Relaxed point defects in CdCuGaS3 (I-42d)

Each is one defect in a periodic cell, named by the atoms that it adds and removes. Nearby atoms may have rearranged, and its site needn't be the most stable one. Unless it was free, the lattice is the bulk crystal's, which may come from another functional.

One interstitial S atom (Cd16Cu16Ga16S49, charge -1, atomic moments summing to 0.8 μB), loosely relaxed in r2SCAN:
97
Lattice="0 10.9316 0 10.9316 5.4658 0 2.7329 -2.7329 -16.6062" pbc="T T T"
Cd 5.5 0.012 -16.601
Cd 8.192 2.784 -16.597
Cd 5.416 5.581 -16.558
Cd 2.851 8.106 -16.576
Cd 13.66 8.185 -16.588
Cd 10.769 10.878 -16.541
S 6.028 8.7 -15.725
S 9.555 6.59 -15.066
S 8.721 9.807 -15.053
S 4.155 1.385 -14.967
S 6.804 4.116 -14.977
S 12.502 4.133 -14.953
S 12.254 9.495 -14.978
S 9.754 1.731 -14.932
S 3.821 6.549 -14.826
Ga 10.46 8.452 -13.998
Ga 5.264 8.013 -13.754
Ga 5.467 2.77 -13.723
Cu 8.171 5.425 -13.67
Cu 2.723 0.149 -13.628
Ga 11.097 2.935 -13.621
Cu 2.53 5.27 -13.523
Cu 8.561 11.318 -13.467
S 6.821 6.863 -12.455
S 12.161 6.96 -12.529
S 4.122 9.586 -12.479
S 6.843 1.409 -12.428
S 4.115 4.059 -12.372
S 9.612 4.165 -12.367
S 12.318 12.339 -12.339
S 9.592 9.678 -12.157
Ga 5.48 -0.007 -11.186
Cu 2.659 2.681 -11.219
Cu 8.267 2.732 -11.171
Ga 5.493 5.471 -11.168
Ga 10.983 5.593 -11.182
Cu 2.785 8.261 -11.159
Cu 8.162 8.202 -11.122
Ga 11.015 10.999 -11.003
S 4.1 1.349 -9.951
S 6.851 4.108 -9.922
S 12.318 4.18 -9.921
S 4.14 6.84 -9.913
S 9.567 6.854 -9.877
S 6.811 9.609 -9.876
S 12.387 9.595 -9.838
S 9.601 12.353 -9.814
Cd 2.777 0.01 -8.286
Cd 5.486 2.698 -8.33
Cd 8.223 5.448 -8.306
Cd 2.824 5.491 -8.252
Cd 5.468 8.21 -8.264
Cd 10.967 8.21 -8.288
Cd 8.23 10.935 -8.272
Cd 10.999 13.752 -8.26
S 1.394 1.354 -6.669
S 4.122 4.044 -6.68
S 9.548 4.104 -6.656
S 1.411 6.839 -6.684
S 6.857 6.808 -6.697
S 9.571 9.546 -6.668
S 6.854 12.293 -6.669
S 4.08 9.554 -6.646
Ga 2.743 2.716 -5.417
Cu 5.5 5.419 -5.441
Cu 10.949 5.455 -5.41
Ga 2.738 8.178 -5.389
Ga 8.214 8.16 -5.446
Cu 5.473 10.929 -5.414
Cu 10.982 10.913 -5.438
Ga 8.212 13.649 -5.412
S 4.091 1.349 -4.151
S 1.39 4.091 -4.158
S 6.853 4.087 -4.156
S 4.104 6.749 -4.192
S 9.56 6.806 -4.167
S 6.842 9.515 -4.205
S 9.622 12.287 -4.195
S 1.349 9.534 -4.144
Ga 5.495 8.107 -2.955
Cu 8.271 10.865 -3.005
Ga 5.499 2.686 -2.897
Cu 2.748 5.439 -2.854
Cu 8.255 5.4 -2.872
Ga 10.925 8.183 -2.918
Cu 2.701 10.928 -2.898
Ga 10.921 13.641 -2.838
S 4.093 9.433 -1.773
S 6.893 12.226 -1.806
S 1.308 1.381 -1.674
S 6.851 6.791 -1.662
S 9.599 9.552 -1.651
S 4.167 4.068 -1.61
S 1.374 6.823 -1.599
S 9.571 14.97 -1.559
Cd 5.589 10.696 -0.217
Cd 8.329 8.073 -0.03

One interstitial Cd atom (Cd17Cu16Ga16S48, charge +2), relaxed in r2SCAN:
97
Lattice="0 10.9316 0 10.9316 5.4658 0 2.7329 -2.7329 -16.6062" pbc="T T T"
Cd 10.885 5.477 -16.597
S 4.212 6.979 -15.084
S 12.106 9.386 -15.12
S 4.034 1.329 -14.978
S 9.522 1.383 -14.981
S 6.805 3.956 -15.022
S 12.255 4.064 -14.973
S 9.457 6.798 -14.97
S 6.841 9.599 -14.985
Cu 5.51 5.439 -13.8
Cd 2.584 5.458 -13.763
Cu 2.66 -0.016 -13.711
Ga 5.481 2.547 -13.738
Ga 10.814 2.792 -13.742
Cu 8.097 5.436 -13.707
Ga 10.808 8.114 -13.688
Ga 5.478 8.367 -13.67
Cu 8.184 10.939 -13.711
S 9.524 9.566 -12.453
S 6.832 1.314 -12.401
S 4.188 3.991 -12.358
S 9.483 4.114 -12.428
S 12.232 6.808 -12.449
S 6.787 6.885 -12.398
S 4.038 9.604 -12.416
S 12.133 12.42 -12.332
Cu 8.163 2.725 -11.161
Ga 5.423 0.001 -11.109
Cu 2.6 2.66 -11.116
Ga 10.87 5.458 -11.143
Cu 2.701 8.254 -11.134
Cu 8.23 8.26 -11.103
Ga 10.825 10.915 -11.104
Ga 5.477 5.499 -11.008
S 4.058 1.369 -9.9
S 6.828 4.103 -9.873
S 12.234 4.126 -9.893
S 4.027 6.824 -9.9
S 9.524 6.817 -9.9
S 6.77 9.553 -9.894
S 12.252 9.594 -9.923
S 9.493 12.278 -9.88
Cd 2.684 0.009 -8.273
Cd 5.42 2.736 -8.252
Cd 2.67 5.459 -8.251
Cd 10.895 8.197 -8.277
Cd 8.129 10.913 -8.253
Cd 10.88 13.659 -8.266
Cd 8.183 5.478 -8.237
Cd 5.409 8.193 -8.247
S 1.33 1.366 -6.667
S 4.035 4.099 -6.66
S 1.327 6.833 -6.656
S 6.796 6.828 -6.657
S 4.027 9.564 -6.665
S 9.51 9.555 -6.672
S 6.794 12.297 -6.657
S 9.511 4.084 -6.649
Ga 2.68 2.728 -5.42
Cu 5.417 5.459 -5.406
Cu 10.894 5.456 -5.413
Ga 2.686 8.194 -5.413
Ga 8.16 8.193 -5.421
Cu 5.413 10.924 -5.418
Cu 10.879 10.922 -5.415
Ga 8.148 13.657 -5.41
S 4.042 1.351 -4.164
S 1.316 4.098 -4.159
S 9.522 6.814 -4.163
S 6.798 9.574 -4.171
S 9.512 12.279 -4.152
S 6.781 4.097 -4.15
S 4.058 6.829 -4.149
S 1.322 9.563 -4.148
Ga 5.408 2.715 -2.919
Cu 2.692 5.456 -2.915
Cu 8.155 5.46 -2.907
Ga 5.44 8.204 -2.925
Ga 10.886 8.186 -2.917
Cu 2.688 10.926 -2.902
Cu 8.155 10.92 -2.894
Ga 10.882 13.653 -2.922
S 4.057 4.083 -1.651
S 1.293 6.81 -1.654
S 6.804 6.861 -1.652
S 4.101 9.578 -1.661
S 6.749 12.279 -1.654
S 1.314 1.366 -1.646
S 9.522 9.528 -1.646
S 9.522 15.001 -1.648
Cd 2.777 8.121 -0.163
Cd 5.528 5.389 -0.132
Cd 10.796 5.527 -0.104
Cd 10.934 10.845 -0.076
Cd 8.081 13.684 -0.072
Cd 2.696 2.714 -0.031
Cd 5.431 10.924 -0.012

One interstitial Ga atom (Cd16Cu16Ga17S48, charge +3), loosely relaxed in r2SCAN:
97
Lattice="0 10.9316 0 10.9316 5.4658 0 2.7329 -2.7329 -16.6062" pbc="T T T"
S 4.004 1.335 -14.998
S 9.514 1.35 -14.971
S 6.836 3.949 -15.038
S 12.273 4.048 -14.986
S 9.531 6.857 -14.967
S 6.759 9.539 -14.979
S 12.261 9.542 -14.975
S 4.028 6.82 -14.938
Ga 5.45 2.567 -13.8
Ga 10.836 2.77 -13.784
Cu 5.645 5.43 -13.811
Cu 2.654 -0.015 -13.718
Ga 2.607 5.456 -13.695
Cu 8.193 5.453 -13.718
Cu 8.106 10.928 -13.721
Ga 10.845 8.156 -13.638
Ga 5.421 8.333 -13.619
S 9.503 9.587 -12.46
S 6.779 1.354 -12.421
S 4.047 4.117 -12.44
S 9.519 4.08 -12.442
S 12.243 6.807 -12.445
S 6.792 6.884 -12.394
S 4.005 9.607 -12.405
S 12.244 12.298 -12.418
Cu 8.15 2.726 -11.181
Cu 2.677 8.215 -11.16
Ga 5.403 0.014 -11.108
Cu 2.596 2.67 -11.117
Ga 10.883 5.443 -11.139
Cu 8.238 8.264 -11.097
Ga 10.827 10.873 -11.086
Ga 5.448 5.553 -10.995
S 4.048 1.387 -9.908
S 6.777 4.099 -9.92
S 12.241 4.096 -9.908
S 9.523 6.798 -9.913
S 4.012 6.852 -9.875
S 6.768 9.571 -9.912
S 12.251 9.579 -9.904
S 9.517 12.292 -9.918
Cd 2.681 0 -8.285
Cd 8.151 5.459 -8.26
Cd 10.882 8.173 -8.257
Cd 8.147 10.926 -8.271
Cd 10.883 13.659 -8.25
Cd 5.411 2.736 -8.239
Cd 2.669 5.454 -8.229
Cd 5.427 8.22 -8.228
S 1.337 1.354 -6.666
S 9.499 4.095 -6.661
S 6.797 6.823 -6.658
S 4.026 9.576 -6.665
S 9.505 9.558 -6.676
S 6.8 12.294 -6.669
S 4.037 4.099 -6.646
S 1.323 6.83 -6.65
Ga 2.683 2.718 -5.413
Cu 5.42 5.463 -5.395
Cu 10.883 5.459 -5.416
Ga 2.686 8.199 -5.419
Ga 8.156 8.196 -5.42
Cu 5.419 10.93 -5.422
Cu 10.878 10.913 -5.41
Ga 8.15 13.657 -5.417
S 4.053 1.346 -4.155
S 1.319 4.093 -4.155
S 9.525 6.826 -4.157
S 1.32 9.568 -4.155
S 6.793 9.58 -4.164
S 9.51 12.277 -4.156
S 6.784 4.092 -4.149
S 4.056 6.836 -4.149
Ga 5.42 2.711 -2.913
Cu 2.696 5.453 -2.923
Cu 8.151 5.471 -2.919
Ga 5.43 8.213 -2.922
Ga 10.886 8.194 -2.905
Cu 2.689 10.922 -2.909
Cu 8.151 10.925 -2.894
Ga 10.877 13.659 -2.939
S 1.289 6.81 -1.672
S 6.813 6.876 -1.652
S 9.516 15.004 -1.659
S 1.316 1.356 -1.641
S 4.053 4.075 -1.65
S 4.079 9.579 -1.635
S 9.525 9.554 -1.63
S 6.767 12.281 -1.625
Cd 5.564 5.359 -0.164
Cd 2.774 8.079 -0.163
Cd 10.808 5.504 -0.12
Cd 10.93 10.889 -0.078
Cd 8.116 13.69 -0.065
Cd 2.685 2.717 -0.04
Cd 8.169 8.208 0.001
Cd 5.425 10.926 -0.007

One interstitial Ga atom (Cd16Cu16Ga17S48, charge +1), relaxed in r2SCAN:
97
Lattice="0 10.9316 0 10.9316 5.4658 0 2.7329 -2.7329 -16.6062" pbc="T T T"
Cd 5.445 5.43 -16.6
Cd 2.784 8.222 -16.599
Ga 9.413 9.782 -15.078
S 4.116 1.364 -14.982
S 9.606 1.472 -14.978
S 6.828 4.061 -14.986
S 12.324 4.087 -14.981
S 4.096 6.827 -14.979
S 9.57 6.755 -14.962
S 6.731 9.512 -14.981
S 12.385 9.496 -14.956
Cu 2.77 -0.028 -13.723
Ga 5.437 2.749 -13.727
Ga 10.969 2.787 -13.676
Cu 8.182 5.418 -13.712
Cu 2.745 5.458 -13.713
Ga 11.05 8.045 -13.699
Ga 5.42 8.151 -13.667
Cu 7.991 11.07 -13.665
S 9.603 9.518 -12.452
S 12.312 12.297 -12.458
S 6.768 1.438 -12.362
S 4.1 4.103 -12.438
S 9.574 4.109 -12.42
S 6.837 6.808 -12.45
S 12.371 6.765 -12.395
S 4.088 9.547 -12.422
Cu 2.762 2.734 -11.164
Ga 5.476 5.45 -11.16
Cu 2.725 8.184 -11.17
Cu 8.189 8.187 -11.201
Ga 10.959 10.948 -11.172
Ga 5.438 -0.018 -11.137
Cu 8.229 2.757 -11.148
Ga 10.933 5.449 -11.126
S 4.099 1.345 -9.893
S 6.836 4.112 -9.905
S 12.296 4.089 -9.903
S 4.11 6.807 -9.926
S 9.574 6.833 -9.926
S 6.842 9.568 -9.937
S 12.298 9.573 -9.938
S 9.574 12.266 -9.931
Cd 2.731 -0.017 -8.28
Cd 5.482 2.722 -8.282
Cd 2.746 5.451 -8.305
Cd 8.216 5.47 -8.296
Cd 5.478 8.183 -8.306
Cd 10.941 8.205 -8.295
Cd 8.202 10.919 -8.299
Cd 10.933 13.636 -8.286
S 1.384 1.369 -6.683
S 4.092 4.09 -6.684
S 9.565 4.092 -6.686
S 1.398 6.815 -6.685
S 6.859 6.83 -6.685
S 4.108 9.551 -6.688
S 9.561 9.565 -6.681
S 6.864 12.287 -6.676
Ga 2.757 8.182 -5.452
Ga 2.738 2.729 -5.436
Cu 5.481 5.455 -5.44
Cu 10.944 5.46 -5.434
Ga 8.213 8.192 -5.441
Cu 5.478 10.921 -5.429
Cu 10.945 10.924 -5.427
Ga 8.216 13.66 -5.438
S 4.099 1.351 -4.182
S 1.376 4.096 -4.166
S 6.853 4.104 -4.181
S 4.108 6.804 -4.18
S 9.581 6.827 -4.177
S 6.84 9.548 -4.175
S 1.391 9.557 -4.197
S 9.589 12.295 -4.173
Ga 5.48 2.722 -2.952
Cu 2.748 5.454 -2.911
Cu 8.201 5.481 -2.931
Ga 5.481 8.163 -2.933
Ga 10.943 8.191 -2.913
Cu 2.726 10.935 -2.932
Cu 8.222 10.914 -2.94
Ga 10.976 13.652 -2.937
S 1.369 1.367 -1.652
S 4.138 4.078 -1.66
S 1.362 6.82 -1.65
S 4.059 9.49 -1.692
S 9.582 9.541 -1.651
S 6.835 12.28 -1.736
S 9.665 15.092 -1.7
S 6.825 6.821 -1.648
Cd 8.376 13.683 -0.178
Cd 2.722 2.764 -0.051
Cd 5.432 10.797 -0.147
Cd 0.033 5.418 -0.044
Cd 5.443 5.474 -0.044
Cd 8.222 8.162 -0.03

One interstitial Ga atom (Cd16Cu16Ga17S48, charge +2, atomic moments summing to 0.7 μB), relaxed in r2SCAN:
97
Lattice="0 10.9316 0 10.9316 5.4658 0 2.7329 -2.7329 -16.6062" pbc="T T T"
Cd 10.889 5.474 -16.6
S 12.063 9.362 -15.077
S 4.018 1.332 -14.982
S 9.533 1.397 -14.981
S 6.784 3.949 -15.019
S 12.264 4.065 -14.974
S 9.433 6.766 -14.971
S 4.223 7.024 -15.034
S 6.866 9.64 -14.991
Ga 2.578 5.456 -13.864
Cu 5.551 5.495 -13.841
Cu 2.661 -0.015 -13.704
Ga 5.446 2.565 -13.737
Ga 10.846 2.779 -13.74
Cu 8.11 5.41 -13.685
Ga 10.765 8.077 -13.671
Ga 5.512 8.413 -13.663
Cu 8.188 10.978 -13.697
S 6.81 1.337 -12.397
S 4.126 4.068 -12.411
S 9.503 4.094 -12.424
S 12.223 6.799 -12.445
S 6.79 6.886 -12.39
S 4.043 9.614 -12.407
S 9.504 9.569 -12.449
S 12.195 12.337 -12.384
Cu 2.621 2.682 -11.161
Cu 8.161 2.724 -11.158
Cu 2.704 8.211 -11.171
Ga 5.418 0.014 -11.1
Ga 10.881 5.443 -11.132
Cu 8.229 8.256 -11.091
Ga 10.835 10.889 -11.107
Ga 5.462 5.51 -11.015
S 4.048 1.385 -9.904
S 6.813 4.103 -9.884
S 12.252 4.099 -9.905
S 4.026 6.828 -9.886
S 9.529 6.804 -9.895
S 6.767 9.561 -9.89
S 12.257 9.576 -9.92
S 9.506 12.272 -9.893
Cd 2.682 0.006 -8.286
Cd 10.895 8.19 -8.27
Cd 8.14 10.915 -8.258
Cd 10.886 13.654 -8.269
Cd 5.418 2.736 -8.249
Cd 2.667 5.454 -8.248
Cd 8.173 5.47 -8.239
Cd 5.411 8.199 -8.239
S 1.333 1.357 -6.666
S 4.034 4.097 -6.656
S 9.511 4.079 -6.655
S 1.326 6.83 -6.653
S 6.795 6.824 -6.654
S 4.023 9.571 -6.666
S 9.51 9.552 -6.669
S 6.796 12.293 -6.661
Ga 2.681 2.722 -5.418
Cu 5.416 5.455 -5.4
Cu 10.89 5.453 -5.414
Ga 2.685 8.196 -5.416
Ga 8.157 8.191 -5.417
Cu 5.414 10.923 -5.419
Cu 10.879 10.918 -5.411
Ga 8.15 13.652 -5.412
S 4.044 1.347 -4.161
S 1.318 4.095 -4.157
S 6.785 4.092 -4.151
S 9.525 6.815 -4.159
S 6.795 9.573 -4.166
S 4.054 6.83 -4.15
S 1.32 9.562 -4.148
S 9.513 12.276 -4.15
Ga 5.411 2.713 -2.917
Cu 2.688 5.458 -2.914
Cu 8.16 5.455 -2.908
Ga 5.435 8.203 -2.92
Ga 10.888 8.186 -2.908
Cu 2.689 10.921 -2.898
Cu 8.156 10.917 -2.889
Ga 10.882 13.651 -2.92
S 4.057 4.083 -1.654
S 6.808 6.86 -1.656
S 1.318 1.363 -1.641
S 1.29 6.809 -1.648
S 9.526 9.534 -1.64
S 4.093 9.573 -1.649
S 6.755 12.281 -1.648
S 9.521 14.996 -1.642
Cd 5.521 5.397 -0.129
Cd 10.812 5.513 -0.097
Cd 2.741 8.145 -0.141
Cd 10.91 10.874 -0.057
Cd 8.09 13.676 -0.06
Cd 2.69 2.726 -0.032
Cd 5.426 10.927 -0.009

S in place of one Cu atom (Cd16Cu15Ga16S49, charge +1), loosely relaxed in r2SCAN:
96
Lattice="0 10.9316 0 10.9316 5.4658 0 2.7329 -2.7329 -16.6062" pbc="T T T"
Cd 2.735 2.664 -16.596
Cd 10.961 5.425 -16.603
S 9.525 1.37 -15.022
S 6.781 4.06 -15.028
S 4.05 6.797 -14.996
S 9.566 6.825 -15.023
S 6.808 9.529 -14.988
S 12.288 9.504 -15.011
S 4.082 1.283 -14.933
S 12.297 4.032 -14.946
Ga 5.525 8.052 -13.851
Ga 5.454 2.699 -13.763
Cu 8.198 5.419 -13.808
Ga 10.915 8.177 -13.759
Cu 2.716 -0.072 -13.655
Ga 10.899 2.669 -13.719
Cu 2.663 5.438 -13.731
Cu 8.198 10.914 -13.748
S 6.872 1.392 -12.486
S 4.086 4.072 -12.497
S 9.528 4.097 -12.495
S 6.877 6.796 -12.512
S 9.522 9.52 -12.493
S 12.201 12.218 -12.491
S 12.26 6.825 -12.448
S 4.245 9.569 -12.411
Ga 5.583 5.323 -11.326
Cu 2.714 2.728 -11.213
Cu 8.227 2.731 -11.194
Ga 10.795 5.532 -11.205
Cu 8.13 8.224 -11.228
Ga 10.88 10.899 -11.241
Ga 5.579 0.131 -11.102
S 3.428 8.451 -10.767
S 12.301 9.598 -9.962
S 4.093 1.377 -9.932
S 6.854 4.078 -9.923
S 4.474 6.781 -9.857
S 9.475 6.905 -9.94
S 6.859 9.621 -9.915
S 9.554 12.252 -9.944
S 12.04 4.274 -9.827
Cd 2.687 0.019 -8.321
Cd 5.445 2.744 -8.272
Cd 2.677 5.511 -8.346
Cd 8.208 5.487 -8.297
Cd 10.939 8.21 -8.317
Cd 8.239 10.961 -8.254
Cd 10.834 13.646 -8.275
Cd 5.634 8.377 -8.108
S 1.371 1.396 -6.673
S 4.058 4.157 -6.716
S 1.376 6.859 -6.698
S 4.035 9.608 -6.668
S 9.558 9.554 -6.663
S 6.834 12.311 -6.673
S 9.515 4.11 -6.648
S 6.875 6.82 -6.623
Ga 2.722 2.767 -5.437
Cu 5.441 5.467 -5.407
Cu 10.938 5.471 -5.415
Ga 2.723 8.205 -5.41
Ga 8.222 8.197 -5.38
Cu 5.462 10.943 -5.414
Cu 10.935 10.947 -5.428
Ga 8.168 13.679 -5.397
S 4.084 1.388 -4.174
S 1.361 4.119 -4.156
S 6.83 9.576 -4.154
S 9.552 12.294 -4.165
S 6.802 4.111 -4.138
S 4.09 6.842 -4.15
S 9.578 6.821 -4.133
S 1.345 9.553 -4.148
Ga 5.44 2.734 -2.881
Cu 2.722 5.481 -2.894
Cu 8.189 5.465 -2.883
Ga 5.465 8.21 -2.883
Ga 10.942 8.201 -2.887
Cu 2.727 10.94 -2.923
Cu 8.204 10.932 -2.887
Ga 10.907 13.648 -2.88
S 1.347 1.353 -1.638
S 4.081 4.094 -1.633
S 1.316 6.804 -1.623
S 6.814 6.843 -1.633
S 9.573 9.543 -1.632
S 4.092 9.57 -1.644
S 6.806 12.303 -1.643
S 9.559 15.016 -1.629
Cd 2.707 8.186 -0.055
Cd 2.722 2.712 -0.031
Cd 5.456 5.463 -0.04
Cd 10.908 5.463 -0.026
Cd 5.473 10.919 -0.033
Cd 8.188 13.648 -0.005

S in place of one Cd atom (Cd15Cu16Ga16S49, charge +1, atomic moments summing to 0.9 μB), loosely relaxed in r2SCAN:
96
Lattice="0 10.9316 0 10.9316 5.4658 0 2.7329 -2.7329 -16.6062" pbc="T T T"
Cd 8.134 2.762 -16.599
Cd 8.265 8.17 -16.601
S 2.731 8.191 -15.877
S 4.121 1.367 -15.026
S 9.567 1.379 -15.028
S 6.74 4.166 -15.019
S 9.65 6.755 -15.021
S 6.824 9.544 -15.03
S 12.269 9.562 -15.025
S 12.427 4.01 -14.768
S 3.966 6.908 -14.763
Ga 5.458 2.724 -13.757
Cu 8.197 5.457 -13.757
Ga 10.93 8.199 -13.76
Cu 8.195 10.927 -13.763
Cu 2.79 0.086 -13.658
Cu 2.668 5.371 -13.655
Ga 10.857 2.627 -13.644
Ga 5.535 8.297 -13.646
S 6.845 1.376 -12.489
S 4.104 4.075 -12.45
S 9.558 4.106 -12.47
S 6.838 6.816 -12.476
S 12.289 6.851 -12.453
S 9.55 9.551 -12.488
S 4.119 9.597 -12.399
S 12.273 12.262 -12.396
Ga 5.496 0.045 -11.157
Cu 2.727 2.73 -11.183
Cu 8.197 2.729 -11.208
Ga 5.465 5.458 -11.181
Ga 10.926 5.471 -11.177
Cu 2.729 8.202 -11.174
Cu 8.198 8.194 -11.213
Ga 10.9 10.882 -11.155
S 4.11 1.371 -9.919
S 6.837 4.111 -9.944
S 12.288 4.121 -9.934
S 4.102 6.808 -9.941
S 9.556 6.819 -9.939
S 12.28 9.549 -9.917
S 6.843 9.583 -9.942
S 9.552 12.273 -9.937
Cd 2.739 0.001 -8.303
Cd 5.474 2.752 -8.297
Cd 2.725 5.459 -8.316
Cd 8.193 5.465 -8.302
Cd 5.469 8.199 -8.324
Cd 10.921 8.172 -8.286
Cd 8.194 10.929 -8.297
Cd 10.922 13.66 -8.312
S 1.396 1.369 -6.677
S 4.091 4.112 -6.686
S 9.548 4.096 -6.688
S 1.392 6.839 -6.703
S 6.842 6.842 -6.688
S 4.098 9.557 -6.694
S 9.547 9.563 -6.688
S 6.841 12.302 -6.684
Ga 2.74 2.748 -5.431
Cu 5.468 5.474 -5.418
Cu 10.935 5.468 -5.43
Ga 2.745 8.194 -5.44
Ga 8.194 8.205 -5.432
Cu 5.475 10.927 -5.424
Cu 10.941 10.933 -5.447
Ga 8.205 13.655 -5.434
S 4.124 1.376 -4.179
S 1.386 4.135 -4.187
S 6.815 4.089 -4.177
S 9.561 6.844 -4.188
S 1.383 9.553 -4.195
S 9.563 12.272 -4.188
S 4.108 6.835 -4.146
S 6.836 9.573 -4.144
Ga 5.466 2.731 -2.863
Cu 8.182 5.444 -2.946
Cu 2.746 5.473 -2.879
Ga 5.468 8.209 -2.87
Ga 10.991 8.175 -2.934
Cu 8.209 10.942 -2.881
Cu 2.746 10.966 -2.944
Ga 10.893 13.694 -2.934
S 9.633 15.113 -1.752
S 1.3 1.289 -1.743
S 1.32 6.855 -1.658
S 9.621 9.543 -1.662
S 4.096 4.077 -1.609
S 6.817 6.815 -1.622
S 4.109 9.588 -1.621
S 6.843 12.323 -1.611
Cd 2.618 2.612 -0.113
Cd 8.316 8.129 -0.06
Cd 2.62 8.273 -0.055
Cd 8.315 13.791 -0.115
Cd 10.932 10.934 -0.022

S in place of one Ga atom (Cd16Cu16Ga15S49, charge +1), loosely relaxed in r2SCAN:
96
Lattice="0 10.9316 0 10.9316 5.4658 0 2.7329 -2.7329 -16.6062" pbc="T T T"
Cd 5.466 0.002 -16.574
Cd 8.204 2.745 -16.594
Cd 5.46 5.461 -16.598
Cd 10.912 10.919 -16.572
Cd 13.65 13.66 -16.588
S 4.097 1.389 -14.975
S 9.559 1.391 -14.974
S 6.832 4.091 -14.977
S 12.284 4.097 -14.986
S 4.1 6.848 -14.982
S 9.561 6.845 -14.987
S 6.839 9.539 -14.986
S 12.304 9.541 -14.982
Cu 2.728 -0.001 -13.727
Ga 5.469 2.738 -13.724
Ga 10.932 2.737 -13.727
Cu 2.73 5.466 -13.728
Cu 8.206 5.461 -13.72
Ga 5.467 8.197 -13.729
Ga 10.934 8.191 -13.734
Cu 8.195 10.926 -13.728
S 6.843 1.371 -12.465
S 4.099 4.11 -12.461
S 6.833 6.829 -12.463
S 12.3 6.829 -12.457
S 4.1 9.567 -12.465
S 9.576 9.569 -12.471
S 12.303 12.301 -12.461
S 9.57 4.096 -12.45
Ga 5.472 0.004 -11.204
Cu 2.723 2.745 -11.213
Cu 8.204 2.725 -11.191
Ga 5.468 5.468 -11.192
Ga 10.936 5.462 -11.185
Cu 2.736 8.202 -11.208
Cu 8.218 8.189 -11.229
Ga 10.935 10.936 -11.202
S 4.105 1.372 -9.971
S 6.863 9.584 -9.982
S 6.831 4.115 -9.937
S 12.321 4.117 -9.921
S 4.11 6.836 -9.931
S 9.575 6.823 -9.937
S 12.287 9.58 -9.934
S 9.586 12.287 -9.917
Cd 2.799 5.41 -8.359
Cd 2.783 0.02 -8.315
Cd 5.47 2.718 -8.341
Cd 8.199 5.473 -8.327
Cd 5.504 8.237 -8.342
Cd 10.939 8.183 -8.31
Cd 8.181 10.925 -8.329
Cd 10.92 13.705 -8.328
S 4.282 9.723 -6.775
S 1.381 1.361 -6.681
S 4.084 4.069 -6.687
S 9.563 4.106 -6.687
S 6.851 6.829 -6.694
S 9.532 9.55 -6.697
S 6.88 12.339 -6.698
S 1.358 6.715 -6.574
S 2.643 7.983 -5.54
Ga 2.727 2.712 -5.425
Cu 5.481 5.446 -5.426
Cu 10.911 5.47 -5.378
Ga 8.178 8.196 -5.428
Cu 10.855 10.859 -5.353
Cu 5.509 11.016 -5.435
Ga 8.212 13.682 -5.424
S 6.827 9.573 -4.162
S 4.107 1.386 -4.132
S 1.366 4.071 -4.135
S 6.846 4.104 -4.146
S 4.122 6.679 -4.15
S 9.536 6.838 -4.146
S 1.255 9.702 -4.06
S 9.565 12.321 -4.141
Ga 5.479 2.743 -2.864
Cu 2.748 5.442 -2.874
Cu 8.196 5.471 -2.863
Ga 5.443 8.21 -2.91
Ga 10.908 8.186 -2.869
Cu 8.202 10.931 -2.887
Cu 2.683 10.963 -2.883
Ga 10.915 13.703 -2.847
S 6.786 6.841 -1.654
S 4.088 9.553 -1.654
S 1.338 1.386 -1.604
S 4.12 4.086 -1.604
S 1.351 6.842 -1.641
S 9.575 9.56 -1.625
S 6.822 12.297 -1.626
S 9.542 15.033 -1.59
Cd 0.007 5.466 -0.005
Cd 8.178 8.195 -0.008
Cd 5.457 10.913 -0.017
